Relaxed structures from a DFT study of NH3 adsorbed on Ru(10-11)

They can include metastable forms and reference structures, such as a clean host or a free molecule. Learned potentials proposed many of the starting structures, and made any amorphous part.

A slab (H3NRu56), relaxed in rev-vdW-DF2 with the first 28 atoms held:
60
Lattice="9.7555 0 0 -4.8777 9.4871 0 0 0 22.5" pbc="T T F"
Ru 3.493 0 6
Ru 8.371 1.355 6
Ru 3.493 2.711 6
Ru -1.385 4.066 6
Ru 3.493 5.421 6
Ru -1.385 6.777 6
Ru 3.493 8.132 6
Ru 0.866 0 6.343
Ru 5.743 1.355 6.343
Ru 0.866 2.711 6.343
Ru 5.744 4.066 6.343
Ru 0.866 5.421 6.343
Ru 5.744 6.777 6.343
Ru 0.866 8.132 6.343
Ru 7.241 0 8.058
Ru 2.363 1.355 8.058
Ru 7.241 2.711 8.058
Ru 2.363 4.066 8.058
Ru -2.515 5.421 8.058
Ru 2.363 6.777 8.058
Ru -2.515 8.132 8.058
Ru 4.614 0 8.401
Ru -0.264 1.355 8.401
Ru 4.614 2.711 8.401
Ru -0.264 4.066 8.401
Ru 4.614 5.421 8.401
Ru -0.264 6.777 8.401
Ru 4.614 8.132 8.401
Ru 6.101 1.367 10.148
Ru 6.101 6.781 10.148
Ru 1.224 0.01 10.151
Ru 1.229 2.72 10.154
Ru 6.103 4.075 10.153
Ru 1.228 5.429 10.152
Ru 1.225 8.139 10.151
Ru 8.356 0.008 10.486
Ru 3.478 1.359 10.485
Ru 8.348 2.722 10.499
Ru 3.491 4.073 10.488
Ru -1.407 5.421 10.498
Ru 3.479 6.785 10.485
Ru -1.401 8.135 10.485
Ru 5.007 0.003 12.147
Ru 5.015 2.714 12.145
Ru 0.152 4.073 12.144
Ru 5.015 5.433 12.145
Ru 0.138 6.78 12.15
Ru 5.009 8.142 12.148
Ru 0.136 1.365 12.151
Ru 2.344 0.009 12.429
Ru 7.219 1.337 12.421
Ru 2.352 2.716 12.432
Ru 2.351 5.43 12.43
Ru -2.537 6.808 12.421
Ru 2.345 8.138 12.43
Ru 7.266 4.072 12.508
N 7.349 4.077 14.701
H 7.833 3.242 15.043
H -1.9 4.903 15.035
H 6.401 4.092 15.087

A slab (H3NRu56), relaxed in rev-vdW-DF2 with the first 28 atoms held:
60
Lattice="9.7555 0 0 -4.8777 9.4871 0 0 0 22.5" pbc="T T F"
Ru 3.493 0 6
Ru 8.371 1.355 6
Ru 3.493 2.711 6
Ru -1.385 4.066 6
Ru 3.493 5.421 6
Ru -1.385 6.777 6
Ru 3.493 8.132 6
Ru 0.866 0 6.343
Ru 5.743 1.355 6.343
Ru 0.866 2.711 6.343
Ru 5.744 4.066 6.343
Ru 0.866 5.421 6.343
Ru 5.744 6.777 6.343
Ru 0.866 8.132 6.343
Ru 7.241 0 8.058
Ru 2.363 1.355 8.058
Ru 7.241 2.711 8.058
Ru 2.363 4.066 8.058
Ru -2.515 5.421 8.058
Ru 2.363 6.777 8.058
Ru -2.515 8.132 8.058
Ru 4.614 0 8.401
Ru -0.264 1.355 8.401
Ru 4.614 2.711 8.401
Ru -0.264 4.066 8.401
Ru 4.614 5.421 8.401
Ru -0.264 6.777 8.401
Ru 4.614 8.132 8.401
Ru 1.223 2.719 10.149
Ru 1.216 5.43 10.14
Ru 1.224 8.139 10.147
Ru 1.224 0.011 10.155
Ru 6.102 1.362 10.156
Ru 6.097 4.082 10.16
Ru 6.096 6.777 10.159
Ru 8.354 0.005 10.484
Ru 3.475 1.361 10.483
Ru 8.35 2.718 10.483
Ru 3.49 4.085 10.499
Ru -1.41 5.426 10.481
Ru 3.491 6.767 10.502
Ru -1.406 8.135 10.484
Ru 5.009 0.005 12.147
Ru 0.127 1.363 12.147
Ru 5.012 2.701 12.14
Ru 0.129 4.066 12.145
Ru 0.126 6.79 12.146
Ru 5.011 8.155 12.14
Ru 4.994 5.428 12.249
Ru 2.344 0.015 12.431
Ru 7.221 1.355 12.432
Ru 2.339 2.716 12.425
Ru 7.251 4.057 12.425
Ru 2.301 5.429 12.408
Ru -2.506 6.797 12.425
Ru 2.338 8.138 12.426
N 4.828 5.432 14.44
H 4.333 6.276 14.748
H 4.304 4.607 14.75
H 5.756 5.417 14.877
